Relaxed structures: P63/mmc Co(0001) on R-3m CdCl2(0001)

7 cells of Co(0001) on 3 of CdCl2(0001), with [5-4-10] along [10-10]; the film is strained by +1.9% and +1.9% in the plane and −2.1% along its normal. The learned potential PET-MAD placed the film on the substrate, for up to three pairs of terminations. DFT then relaxed up to 6 Å on each side of the interface, with the rest of the substrate held and the rest of the film rigid, and the same atoms of each slab alone.

The strained slab of P63/mmc Co(0001) alone (Co42), relaxed in r2SCAN+rVV10:
42
Lattice="0 6.6513 0 -5.7602 -3.3256 0 0 0 23.04" pbc="T T F"
Co -5.016 -0.937 6.623
Co -2.547 -0.462 6.623
Co -0.079 0.013 6.623
Co -4.193 1.438 6.623
Co -1.724 1.913 6.623
Co -3.37 3.814 6.623
Co -0.902 4.289 6.623
Co -3.639 -1.413 8.52
Co -5.284 0.488 8.52
Co -2.816 0.963 8.52
Co -0.347 1.438 8.52
Co -4.462 2.863 8.52
Co -1.993 3.338 8.52
Co -1.17 5.714 8.52
Co -5.018 -0.939 10.556
Co -2.55 -0.464 10.556
Co -0.081 0.012 10.556
Co -4.195 1.437 10.556
Co -1.727 1.912 10.556
Co -3.373 3.812 10.556
Co -0.904 4.287 10.556
Co -3.64 -1.413 12.499
Co -5.286 0.488 12.499
Co -2.817 0.963 12.499
Co -0.349 1.438 12.499
Co -4.463 2.863 12.499
Co -1.994 3.338 12.499
Co -1.172 5.714 12.499
Co -5.012 -0.937 14.458
Co -2.543 -0.462 14.458
Co -0.074 0.013 14.458
Co -4.189 1.438 14.458
Co -1.72 1.913 14.458
Co -3.366 3.813 14.458
Co -0.897 4.289 14.458
Co -3.64 -1.413 16.417
Co -5.286 0.488 16.417
Co -2.817 0.963 16.417
Co -0.349 1.438 16.417
Co -4.463 2.863 16.417
Co -1.994 3.338 16.417
Co -1.172 5.714 16.417
